Relaxed structures from a DFT study of a Si vacancy near the interface of Si3N4 on Si(001)

They can include metastable forms and reference structures, such as a clean host or a free molecule. Learned potentials proposed many of the starting structures, and made any amorphous part.

A periodic cell (H18N72Si162, charge -1, net moment 1 μB), relaxed in r2SCAN:
252
Lattice="11.5491 0 0 0 11.5491 0 0.5542 0.4135 28.1478" pbc="T T T"
N 11.412 5.082 0.062
H 0.074 6.071 0.138
N 6.617 10.692 0.134
Si 6.722 9.011 0.165
Si 9.803 1.008 0.359
N 4.044 3.973 0.473
N 4.192 0.232 0.592
Si 10.078 8.437 0.55
Si 9.941 4.692 0.994
N 10.947 9.793 1.037
Si 2.488 3.526 1.176
Si 5.654 3.86 1.216
Si 2.885 7.789 1.337
Si 2.595 11.559 1.302
Si 5.683 11.432 1.439
Si 5.289 7.904 1.592
Si 9.928 2.497 2.24
Si 9.849 6.577 2.332
Si 2.17 5.728 2.351
Si 5.938 5.858 2.516
Si 6.006 1.963 2.565
Si 2.214 9.662 2.616
Si 2.299 1.859 2.729
Si 5.869 9.716 3.001
Si 8.03 2.181 3.744
Si 0.221 6.095 3.695
Si 0.122 9.806 3.72
Si 8.136 9.808 3.72
Si 0.202 2.148 3.766
Si 7.94 6.128 3.753
Si 4.015 5.809 3.894
Si 4.178 1.966 4.071
Si 3.926 9.755 4.203
Si 0.154 0.176 5.127
Si 7.95 0.175 5.115
Si 0.198 4.12 5.083
Si 7.967 4.128 5.093
Si 0.217 7.941 5.167
Si 7.875 7.989 5.192
Si 4.082 3.961 5.305
Si 3.993 7.732 5.327
Si 4.039 0.132 5.486
Si 2.082 4.039 6.546
Si 9.853 4.074 6.506
Si 9.821 7.868 6.529
Si 2.017 0.202 6.638
Si 6.079 0.181 6.624
Si 9.819 0.179 6.559
Si 6.061 4.057 6.552
Si 2.063 7.837 6.625
Si 5.984 7.846 6.587
Si 6.019 2.14 7.937
Si 9.832 2.147 7.885
Si 9.833 5.966 7.923
Si 9.827 9.775 7.928
Si 2.057 2.147 7.954
Si 2.087 5.926 7.963
Si 5.997 5.947 7.957
Si 2.086 9.778 7.954
Si 5.999 9.769 7.95
Si 4.038 2.151 9.256
Si 7.934 2.151 9.297
Si 11.706 2.151 9.324
Si 4.038 5.947 9.284
Si 7.913 5.95 9.309
Si 11.731 5.936 9.326
Si 7.907 9.745 9.324
Si 0.184 9.752 9.334
Si 4.042 9.784 9.282
Si 4.035 0.19 10.575
Si 7.908 0.186 10.591
Si 11.731 0.179 10.611
Si 4.023 4.056 10.666
Si 7.899 4.063 10.706
Si 11.732 4.059 10.726
Si 7.89 7.825 10.73
Si 11.742 7.822 10.733
Si 4.03 7.85 10.68
Si 2.12 0.206 11.941
Si 5.963 0.222 11.911
Si 5.93 4.075 12.036
Si 9.814 11.672 11.958
Si 2.13 4.072 12.08
Si 9.815 4.065 12.083
Si 2.135 7.831 12.108
Si 5.93 7.829 12.088
Si 9.813 7.783 12.101
Si 2.156 2.099 13.345
Si 5.892 2.12 13.311
Si 9.819 2.055 13.264
Si 9.807 9.757 13.349
Si 2.087 9.855 13.318
Si 5.982 9.869 13.27
Si 5.889 5.908 13.55
Si 2.153 5.925 13.587
Si 9.815 5.912 13.586
Si 7.863 2.012 14.525
Si 11.741 2.017 14.592
Si 4.052 10.015 14.572
Si 7.868 9.733 14.669
Si 11.722 9.775 14.706
Si 4.031 2.18 14.789
Si 7.818 5.837 14.912
Si 11.777 5.914 14.981
Si 4.032 5.919 15.11
Si 7.852 11.711 15.919
Si 4.117 8.214 15.978
Si 11.655 11.718 16.019
Si 4.012 0.27 16.133
Si 7.869 3.732 16.076
Si 11.725 3.781 16.103
Si 7.77 7.858 16.139
Si 11.851 7.971 16.237
Si 3.995 3.789 16.573
H 9.627 9.778 17.118
Si 9.69 0.668 17.272
Si 9.799 3.141 17.28
Si 9.747 8.289 17.288
Si 2.356 8.674 17.411
Si 6.031 11.686 17.387
Si 1.99 11.775 17.42
Si 5.907 8.516 17.467
Si 6.17 3.199 17.642
Si 1.806 3.288 17.749
N 6.078 10.118 18.179
N 2.104 10.239 18.285
N 6.28 1.532 18.46
N 1.623 1.62 18.51
N 2.767 7.424 18.561
N 5.651 7.364 18.747
H 6.383 6.662 18.823
N 9.804 3.97 18.879
N 6.646 4.313 18.945
H 11.585 7.168 18.911
H 6.819 10.084 18.892
N 1.335 4.505 18.957
N 4.014 5.088 19.446
Si 4.176 6.821 19.417
Si 9.919 11.147 19.387
N 11.12 9.879 19.454
Si 1.353 7.319 19.556
Si 9.806 8.703 19.59
Si 8.222 4.04 19.672
Si 11.328 4.225 19.772
Si 1.232 10.137 19.818
Si 0.77 1.345 20.08
N 8.718 10.067 20.069
N 10.651 0.857 20.228
Si 6.402 1.666 20.223
Si 5.365 4.282 20.187
Si 2.469 4.878 20.278
H 10.032 1.641 20.406
N 7.81 2.601 20.628
N 1.628 8.717 20.566
N 5.085 2.686 20.695
N 0.497 2.907 20.677
N 1.747 6.319 20.832
H 3.937 10.26 20.922
N 1.564 11.512 20.859
N 9.267 7.753 20.954
H 6.085 8.655 21.029
N 8.388 5.03 21.076
N 4.157 7.16 21.195
N 10.946 5.051 21.275
N 5.961 0.542 21.507
H 6.52 5.769 21.603
Si 2.581 7.715 21.55
Si 8.316 9.226 21.553
N 5.781 5.08 21.665
Si 9.584 6.144 21.663
N 6.592 9.218 21.711
N 3.088 4.351 21.825
N 3.949 10.384 21.936
Si 8.29 3.581 22.002
Si 11.243 3.468 22.065
Si 4.858 1.78 22.156
Si 4.288 5.686 22.219
Si 5.67 10.556 22.304
Si 2.611 11.453 22.313
N 3.148 1.554 22.39
N 9.773 2.77 22.399
H 11.595 8.723 22.416
Si 2.492 3.09 22.856
N 11.284 7.951 22.995
H 11.141 11.406 22.972
N 2.397 8.07 23.133
N 0.81 2.993 23.237
N 8.953 9.578 23.157
N 9.259 6.427 23.378
N 7.986 3.823 23.715
N 8.204 0.959 23.847
N 5.421 2.037 23.809
Si 9.783 8.106 23.762
Si 9.088 2.426 23.925
N 4.223 5.935 23.918
Si 1.066 7.409 23.909
N 2.064 10.811 23.911
N 1.356 5.767 24.049
N 6.029 10.81 24.006
N 10.898 11.451 23.96
Si 9.201 11.083 24.168
H 4.427 7.917 24.274
Si 6.56 0.875 24.428
N 3.063 3.519 24.394
Si 2.637 9.207 24.374
H 0.602 5.226 24.459
Si 8.386 5.352 24.468
Si 2.821 5.204 24.739
N 4.279 8.808 24.739
Si 11.986 2.689 24.866
N 7.042 6.317 24.888
Si 5.501 5.648 25.029
Si 0.771 11.424 24.985
N 10.266 2.531 25.095
Si 4.462 2.801 25.081
N 1.331 8.383 25.32
Si 5.545 9.768 25.318
N 10.005 8.414 25.453
N 1.237 1.43 25.645
N 5.237 4.146 25.794
N 8.769 10.871 25.831
N 11.988 4.075 25.882
N 9.139 4.933 26.002
N 6.523 1.008 26.163
Si 10.341 3.789 26.224
N 3.91 1.757 26.337
N 6.976 8.864 26.259
Si 8.774 9.249 26.295
Si 6.774 7.117 26.446
Si 11.575 8.852 26.351
N 11.914 10.564 26.415
N 2.822 5.37 26.472
N 4.715 10.592 26.532
N 5.208 6.53 26.576
Si 7.955 0.422 26.978
Si 5.01 0.64 27.015
Si 2.312 1.772 27.001
Si 4.447 5.083 27.077
H 4.059 10.026 27.055
Si 1.429 4.614 27.152
H 10.386 3.37 27.641
Si 8.599 5.149 27.677
N 7.832 6.658 27.673
N 8.906 1.508 27.765
H 7.706 3.056 28.031
N 2.06 3.248 27.964
H 8.452 7.387 28.018
N 8.972 9.081 28.005
Si 11.998 11.299 28.013
N 2.056 0.458 28.095
N 7.403 4.032 28.144
H 3.022 8.377 28.058

A periodic cell (H18N72Si162, charge -1, net moment 1 μB), relaxed in r2SCAN:
252
Lattice="11.5491 0 0 0 11.5491 0 0.5542 0.4135 28.1478" pbc="T T T"
N 6.917 3.769 0.009
N 11.462 5.129 0.073
N 10.923 9.024 0.11
H 7.107 6.861 0.207
N 6.77 10.789 0.238
H 0.262 6.051 0.305
Si 9.798 0.873 0.435
N 4.19 0.215 0.546
N 4.086 3.969 0.47
Si 7.408 9.224 0.589
Si 9.966 4.729 0.937
Si 2.538 3.465 1.147
Si 5.699 3.911 1.206
Si 3.045 7.686 1.235
Si 2.592 11.493 1.233
Si 5.681 11.482 1.409
Si 5.476 7.938 1.47
Si 10.223 8.697 1.725
N 8.573 9.306 1.943
Si 9.981 2.462 2.151
Si 2.253 5.66 2.324
Si 6.025 1.989 2.538
Si 5.989 5.888 2.531
Si 9.968 6.394 2.524
Si 2.275 9.543 2.498
Si 2.326 1.784 2.684
Si 5.659 9.726 2.934
Si 0.144 9.601 3.529
Si 7.871 9.656 3.575
Si 0.222 2.064 3.7
Si 8.09 2.147 3.658
Si 0.349 5.919 3.765
Si 7.991 5.978 3.789
Si 4.067 5.766 3.882
Si 4.198 1.936 4.033
Si 3.827 9.705 4.226
Si 8.047 0.111 4.955
Si 0.166 11.594 4.982
Si 0.269 3.971 5.111
Si 7.998 4.012 5.113
Si 0.28 7.829 5.131
Si 7.94 7.867 5.148
Si 4.111 3.911 5.291
Si 4.019 7.675 5.314
Si 4.055 0.103 5.449
Si 6.088 3.982 6.541
Si 9.897 3.996 6.497
Si 6.025 7.811 6.544
Si 9.88 7.813 6.494
Si 6.137 11.63 6.515
Si 9.867 11.635 6.47
Si 2.016 0.121 6.572
Si 2.132 3.957 6.561
Si 2.099 7.792 6.62
Si 9.866 2.055 7.841
Si 6.06 2.041 7.88
Si 2.073 2.053 7.932
Si 2.1 5.87 7.947
Si 6.031 5.897 7.917
Si 9.86 5.906 7.895
Si 2.115 9.734 7.937
Si 6.037 9.723 7.915
Si 9.859 9.72 7.893
Si 4.071 2.059 9.213
Si 7.963 2.08 9.259
Si 11.724 2.087 9.305
Si 0.199 5.895 9.313
Si 4.065 5.913 9.251
Si 7.937 5.907 9.283
Si 0.209 9.713 9.313
Si 4.076 9.744 9.257
Si 7.938 9.701 9.296
Si 4.045 4 10.614
Si 4.06 11.685 10.574
Si 7.93 11.685 10.579
Si 11.748 11.681 10.608
Si 7.918 4.009 10.668
Si 11.742 4.011 10.701
Si 4.052 7.812 10.659
Si 7.909 7.785 10.708
Si 11.758 7.787 10.718
Si 5.986 0.184 11.908
Si 2.138 11.718 11.938
Si 2.148 4.036 12.047
Si 5.945 4.037 12.004
Si 9.828 11.638 11.956
Si 9.825 4.033 12.062
Si 2.151 7.807 12.091
Si 5.948 7.801 12.071
Si 9.826 7.76 12.088
Si 9.827 2.031 13.256
Si 2.166 2.075 13.334
Si 5.903 2.094 13.298
Si 2.095 9.825 13.32
Si 5.994 9.835 13.271
Si 9.811 9.729 13.351
Si 5.901 5.88 13.527
Si 2.162 5.899 13.566
Si 9.82 5.889 13.569
Si 7.871 2.004 14.52
Si 11.747 2.008 14.588
Si 4.061 9.995 14.575
Si 7.873 9.713 14.681
Si 11.723 9.761 14.711
Si 4.039 2.173 14.782
Si 7.824 5.828 14.903
Si 11.781 5.906 14.968
Si 4.039 5.908 15.095
Si 7.854 11.707 15.917
Si 4.114 8.204 15.992
Si 11.648 11.713 16.021
Si 4.011 0.264 16.126
Si 7.87 3.73 16.07
Si 11.722 3.779 16.096
Si 7.767 7.843 16.159
Si 11.839 7.963 16.248
Si 3.996 3.798 16.564
H 9.612 9.77 17.121
Si 9.682 0.67 17.283
Si 9.795 3.151 17.289
Si 9.737 8.285 17.325
Si 2.345 8.68 17.42
Si 6.031 11.703 17.383
Si 1.986 11.784 17.419
Si 5.899 8.522 17.488
Si 6.169 3.226 17.642
Si 1.802 3.313 17.748
N 6.08 10.135 18.176
N 2.096 10.248 18.285
N 6.272 1.558 18.446
N 1.622 1.643 18.494
N 2.75 7.455 18.588
N 5.635 7.409 18.798
N 9.796 4.002 18.876
N 6.64 4.349 18.942
H 6.364 6.705 18.887
H 11.576 7.2 18.923
H 6.798 10.102 18.91
N 1.327 4.532 18.952
N 11.115 9.892 19.447
Si 9.912 11.157 19.41
N 4 5.132 19.457
Si 4.152 6.866 19.464
Si 1.336 7.353 19.584
Si 9.802 8.72 19.64
Si 8.214 4.079 19.68
Si 11.319 4.257 19.776
Si 1.223 10.154 19.825
Si 0.769 1.374 20.067
N 8.735 10.087 20.141
N 10.654 0.885 20.212
Si 6.391 1.7 20.212
Si 5.356 4.323 20.19
Si 2.453 4.907 20.286
H 10.031 1.66 20.41
N 7.806 2.626 20.61
N 1.606 8.744 20.597
N 5.079 2.724 20.685
N 0.495 2.933 20.67
N 1.562 11.543 20.834
N 1.711 6.337 20.852
H 3.933 10.272 20.886
N 9.277 7.772 21.006
H 6.128 8.707 21.01
N 8.386 5.049 21.102
N 4.104 7.193 21.241
N 10.932 5.07 21.288
N 5.95 0.576 21.482
H 6.513 5.796 21.639
Si 2.518 7.732 21.613
Si 8.332 9.235 21.637
N 5.76 5.122 21.667
Si 9.579 6.169 21.714
N 6.6 9.246 21.735
N 3.074 4.379 21.828
N 3.945 10.406 21.898
Si 8.299 3.576 21.998
Si 4.853 1.813 22.148
Si 11.233 3.486 22.061
Si 4.266 5.711 22.233
Si 5.662 10.594 22.288
Si 2.615 11.479 22.277
N 3.141 1.585 22.373
N 9.777 2.749 22.378
H 11.529 8.895 22.734
Si 2.482 3.117 22.855
H 10.989 11.565 22.87
N 0.801 3.048 23.235
N 11.231 8.028 23.172
N 2.319 8.095 23.198
N 8.923 9.56 23.268
N 9.274 6.435 23.44
N 7.995 3.795 23.704
N 5.41 2.07 23.8
N 8.193 0.958 23.871
Si 9.099 2.409 23.914
N 4.192 5.938 23.929
N 2.038 10.853 23.857
N 10.843 11.528 23.878
Si 1.023 7.456 24.046
Si 9.738 8.116 23.958
N 5.982 10.874 23.973
N 1.313 5.81 24.138
H 4.362 7.953 24.243
Si 9.174 11.082 24.233
Si 6.545 0.903 24.435
N 3.041 3.539 24.399
Si 2.601 9.265 24.403
Si 8.382 5.316 24.462
H 0.572 5.272 24.578
N 4.239 8.852 24.699
Si 2.799 5.222 24.761
N 7.01 6.229 24.815
Si 0.741 11.538 24.848
Si 11.979 2.762 24.867
Si 5.481 5.597 25.011
N 10.269 2.571 25.079
Si 4.43 2.792 25.077
Si 5.566 9.752 25.245
N 1.295 8.471 25.442
N 1.254 1.49 25.576
N 9.959 8.472 25.701
N 5.22 4.115 25.805
N 11.957 4.092 25.936
N 6.93 8.806 25.852
N 8.741 10.882 25.898
N 9.139 4.96 25.994
N 6.525 1.046 26.179
N 11.818 10.742 26.245
N 3.883 1.714 26.307
Si 10.297 3.77 26.27
Si 6.748 7.172 26.277
Si 11.518 9.079 26.408
N 2.831 5.368 26.496
N 5.219 6.519 26.547
Si 8.534 9.267 26.462
N 4.779 10.565 26.513
Si 7.985 0.498 26.993
Si 5.011 0.618 26.969
Si 2.282 1.733 26.97
Si 4.465 5.083 27.072
H 4.189 9.964 27.072
Si 1.442 4.608 27.171
N 7.943 6.869 27.466
N 9.015 1.623 27.643
Si 8.643 5.323 27.631
H 10.333 3.53 27.716
Si 11.933 11.184 27.899
N 2.09 3.219 27.953
H 7.791 3.219 27.981
H 3.105 8.254 27.983
N 2.009 11.921 28.053

A periodic cell (H18N72Si162, charge -2), relaxed in r2SCAN:
252
Lattice="11.5491 0 0 0 11.5491 0 0.5542 0.4135 28.1478" pbc="T T T"
N 6.915 3.766 -0.002
N 11.453 5.125 0.066
N 10.931 9.014 0.107
H 7.108 6.866 0.199
N 6.748 10.763 0.224
H 0.276 6.028 0.334
N 4.19 0.216 0.542
Si 9.798 0.837 0.493
N 4.087 3.964 0.464
Si 7.411 9.209 0.591
Si 9.957 4.735 0.939
Si 2.537 3.467 1.149
Si 5.7 3.906 1.205
Si 3.05 7.688 1.238
Si 2.593 11.493 1.236
Si 5.678 11.468 1.408
Si 5.484 7.933 1.471
Si 10.232 8.694 1.73
N 8.588 9.328 1.929
Si 9.988 2.467 2.167
Si 2.252 5.664 2.323
Si 6.027 1.98 2.532
Si 5.992 5.883 2.53
Si 9.96 6.395 2.521
Si 2.278 9.543 2.495
Si 2.325 1.784 2.682
Si 5.668 9.718 2.935
Si 0.147 9.606 3.517
Si 7.887 9.672 3.574
Si 0.226 2.056 3.706
Si 8.087 2.143 3.663
Si 0.345 5.916 3.764
Si 7.991 5.974 3.792
Si 4.067 5.765 3.881
Si 4.197 1.933 4.028
Si 3.832 9.698 4.221
Si 8.047 0.112 4.963
Si 0.172 11.584 4.985
Si 0.274 3.966 5.113
Si 8 4.008 5.12
Si 0.282 7.828 5.131
Si 7.943 7.871 5.141
Si 4.115 3.907 5.29
Si 4.018 7.672 5.317
Si 4.057 0.098 5.444
Si 6.092 3.98 6.542
Si 9.903 3.992 6.499
Si 6.028 7.809 6.54
Si 9.883 7.807 6.49
Si 6.137 11.637 6.517
Si 9.873 11.634 6.47
Si 2.025 0.11 6.578
Si 2.138 3.951 6.564
Si 2.098 7.786 6.623
Si 9.869 2.051 7.838
Si 2.084 2.046 7.931
Si 6.056 2.042 7.884
Si 2.103 5.865 7.949
Si 6.034 5.896 7.916
Si 9.861 5.904 7.892
Si 2.121 9.728 7.941
Si 6.037 9.723 7.909
Si 9.86 9.718 7.885
Si 4.073 2.064 9.222
Si 7.966 2.081 9.257
Si 11.73 2.083 9.301
Si 0.2 5.893 9.313
Si 4.068 5.91 9.258
Si 7.938 5.905 9.286
Si 0.208 9.711 9.31
Si 4.079 9.738 9.26
Si 7.938 9.7 9.29
Si 4.042 4 10.627
Si 4.062 11.683 10.574
Si 7.93 11.683 10.574
Si 11.749 11.678 10.609
Si 7.917 4.004 10.671
Si 11.745 4.006 10.701
Si 4.053 7.808 10.665
Si 7.906 7.786 10.709
Si 11.758 7.788 10.717
Si 5.989 0.181 11.906
Si 2.14 11.718 11.94
Si 5.95 4.037 12.005
Si 9.827 11.639 11.954
Si 2.147 4.042 12.052
Si 9.827 4.031 12.059
Si 2.15 7.808 12.09
Si 5.95 7.796 12.072
Si 9.825 7.76 12.084
Si 9.824 2.031 13.256
Si 2.164 2.077 13.335
Si 5.902 2.092 13.297
Si 9.811 9.729 13.349
Si 2.096 9.824 13.323
Si 5.995 9.832 13.269
Si 5.9 5.876 13.525
Si 2.154 5.905 13.568
Si 9.819 5.89 13.563
Si 7.868 2.003 14.524
Si 11.744 2.011 14.59
Si 4.064 9.996 14.577
Si 7.873 9.713 14.681
Si 11.725 9.764 14.712
Si 4.037 2.174 14.784
Si 7.822 5.827 14.903
Si 11.774 5.913 14.972
Si 4.035 5.911 15.097
Si 7.852 11.705 15.92
Si 4.112 8.202 15.993
Si 11.647 11.715 16.022
Si 4.006 0.266 16.127
Si 7.867 3.733 16.072
Si 11.718 3.783 16.097
Si 7.762 7.843 16.158
Si 11.835 7.967 16.251
Si 3.991 3.801 16.56
H 9.596 9.778 17.145
Si 9.68 0.673 17.284
Si 9.793 3.149 17.286
Si 9.731 8.29 17.323
Si 2.343 8.686 17.417
Si 6.025 11.703 17.382
Si 1.985 11.787 17.418
Si 5.896 8.524 17.488
Si 6.162 3.229 17.636
Si 1.8 3.315 17.742
N 6.071 10.137 18.183
N 2.096 10.252 18.293
N 6.268 1.559 18.448
N 1.62 1.644 18.499
N 2.75 7.462 18.592
N 5.637 7.413 18.807
N 9.794 4.001 18.879
N 6.635 4.35 18.944
H 6.36 6.701 18.881
H 11.573 7.204 18.926
H 6.799 10.103 18.908
N 1.324 4.534 18.954
Si 9.911 11.16 19.406
N 3.998 5.136 19.461
Si 4.152 6.871 19.463
N 11.113 9.895 19.454
Si 1.335 7.357 19.583
Si 9.8 8.721 19.634
Si 8.211 4.079 19.677
Si 11.316 4.257 19.774
Si 1.221 10.157 19.826
Si 0.766 1.375 20.065
N 8.732 10.089 20.139
N 10.651 0.883 20.22
Si 6.387 1.702 20.207
Si 5.353 4.325 20.189
Si 2.449 4.911 20.283
H 10.028 1.664 20.398
N 7.803 2.627 20.611
N 1.602 8.747 20.602
N 5.076 2.727 20.687
N 0.491 2.934 20.672
N 1.558 11.545 20.84
N 1.709 6.34 20.852
H 3.929 10.271 20.887
N 9.276 7.774 21.004
H 6.131 8.717 21
N 8.381 5.051 21.1
N 4.101 7.194 21.244
N 10.929 5.072 21.288
N 5.948 0.579 21.481
H 6.505 5.8 21.639
Si 2.516 7.733 21.612
Si 8.332 9.237 21.631
N 5.756 5.121 21.67
Si 9.575 6.171 21.708
N 6.599 9.248 21.733
N 3.067 4.379 21.828
N 3.944 10.409 21.899
Si 8.294 3.579 21.995
Si 4.852 1.815 22.147
Si 11.229 3.489 22.059
Si 4.26 5.711 22.231
Si 5.661 10.597 22.286
Si 2.612 11.48 22.276
N 3.139 1.586 22.377
N 9.773 2.755 22.38
H 11.528 8.887 22.718
Si 2.477 3.117 22.854
H 10.99 11.571 22.871
N 0.795 3.048 23.238
N 11.231 8.028 23.169
N 2.318 8.097 23.198
N 8.923 9.562 23.264
N 9.27 6.439 23.435
N 7.989 3.799 23.702
N 5.411 2.071 23.8
N 8.192 0.96 23.867
Si 9.094 2.413 23.913
N 4.184 5.938 23.927
N 2.038 10.854 23.859
N 10.842 11.531 23.878
Si 1.022 7.458 24.045
Si 9.737 8.118 23.953
N 5.982 10.877 23.972
N 1.31 5.812 24.136
H 4.363 7.956 24.234
Si 9.172 11.082 24.228
Si 6.547 0.905 24.435
N 3.037 3.538 24.398
Si 2.601 9.266 24.403
Si 8.374 5.323 24.453
H 0.567 5.274 24.572
N 4.24 8.852 24.693
Si 2.795 5.221 24.761
N 7.001 6.233 24.806
Si 11.971 2.759 24.869
Si 0.74 11.536 24.85
Si 5.474 5.599 25.007
N 10.258 2.573 25.086
Si 4.429 2.794 25.074
Si 5.566 9.754 25.241
N 1.295 8.472 25.441
N 1.249 1.49 25.579
N 9.961 8.469 25.696
N 5.217 4.116 25.8
N 6.927 8.806 25.847
N 11.956 4.093 25.935
N 8.737 10.875 25.889
N 9.136 4.974 25.983
N 6.533 1.049 26.18
N 11.816 10.741 26.247
N 3.886 1.712 26.3
Si 10.296 3.792 26.257
Si 6.742 7.173 26.272
Si 11.518 9.075 26.409
N 2.829 5.367 26.495
N 5.213 6.519 26.541
Si 8.535 9.261 26.461
N 4.775 10.569 26.504
Si 7.982 0.473 26.997
Si 5.014 0.619 26.97
Si 2.288 1.732 26.967
Si 4.463 5.082 27.071
H 4.208 9.964 27.082
Si 1.441 4.606 27.173
N 7.935 6.866 27.458
Si 8.64 5.325 27.627
N 9.03 1.556 27.696
H 10.287 3.506 27.691
N 2.089 3.214 27.946
Si 11.952 11.165 27.907
H 7.785 3.216 27.979
H 3.117 8.254 27.982
N 2.016 11.919 28.044
